Relaxed crystal structures

YUS2 (R-3m), relaxed in r2SCAN:
{"group": "R-3m", "cell": {"a": 3.873, "c": 19.895}, "sites": [["Y", "3a", 0, 0, 0], ["U", "3b", 0, 0, 0.5], ["S", "6c", 0, 0, 0.2529]]}

Li2US3 (C2/m), relaxed in r2SCAN:
{"group": "C2/m", "cell": {"a": 6.75, "b": 11.691, "c": 6.522, "beta": 110.22}, "sites": [["U", "4g", 0, 0.1668, 0], ["Li", "2b", 0, 0.5, 0], ["Li", "2c", 0, 0, 0.5], ["Li", "4h", 0, 0.3348, 0.5], ["S", "4i", 0.2403, 0, 0.2521], ["S", "8j", 0.2535, 0.3291, 0.2469]]}

Li5YS4 (R3m), relaxed in r2SCAN:
{"group": "R3m", "cell": {"a": 3.999, "c": 39.542}, "sites": [["Y", "3a", 0, 0, 0], ["S", "3a", 0, 0, 0.6338], ["S", "3a", 0, 0, 0.3767], ["S", "3a", 0, 0, 0.7943], ["S", "3a", 0, 0, 0.2121], ["Li", "3a", 0, 0, 0.7345], ["Li", "3a", 0, 0, 0.4443], ["Li", "3a", 0, 0, 0.1523], ["Li", "3a", 0, 0, 0.8613], ["Li", "3a", 0, 0, 0.5692]]}

Li9U2S8 (R-3m), relaxed in r2SCAN:
{"group": "R-3m", "cell": {"a": 4.015, "c": 77.319}, "sites": [["Li", "3a", 0, 0, 0], ["U", "6c", 0, 0, 0.3739], ["S", "6c", 0, 0, 0.0586], ["S", "6c", 0, 0, 0.6864], ["S", "6c", 0, 0, 0.8121], ["S", "6c", 0, 0, 0.436], ["Li", "6c", 0, 0, 0.0929], ["Li", "6c", 0, 0, 0.7801], ["Li", "6c", 0, 0, 0.4678], ["Li", "6c", 0, 0, 0.156]]}

Li5YS4 (P21/m), relaxed in r2SCAN:
{"group": "P2_1/m", "cell": {"a": 6.971, "b": 3.974, "c": 13.372, "beta": 100.43}, "sites": [["Y", "2e", 0.2404, 0.25, -0.0089], ["S", "2e", 0.1338, 0.75, 0.1091], ["S", "2e", 0.6071, 0.25, 0.1172], ["S", "2e", 0.5382, 0.75, 0.3713], ["S", "2e", 0.0422, 0.25, 0.3766], ["Li", "2e", 0.1611, 0.75, 0.3056], ["Li", "2e", 0.7022, 0.25, 0.3156], ["Li", "2e", 0.4718, 0.75, 0.1936], ["Li", "2e", 0.8995, 0.75, 0.4398], ["Li", "2e", 0.3898, 0.25, 0.4352]]}

K4Y3U2S10 (R-3m), relaxed in r2SCAN:
{"group": "R-3m", "cell": {"a": 4.075, "c": 106.071}, "sites": [["Y", "3a", 0, 0, 0], ["Y", "6c", 0, 0, 0.7353], ["U", "6c", 0, 0, 0.4715], ["K", "6c", 0, 0, 0.3676], ["K", "6c", 0, 0, 0.1029], ["S", "6c", 0, 0, 0.6805], ["S", "6c", 0, 0, 0.0547], ["S", "6c", 0, 0, 0.4158], ["S", "6c", 0, 0, 0.79], ["S", "6c", 0, 0, 0.1509]]}
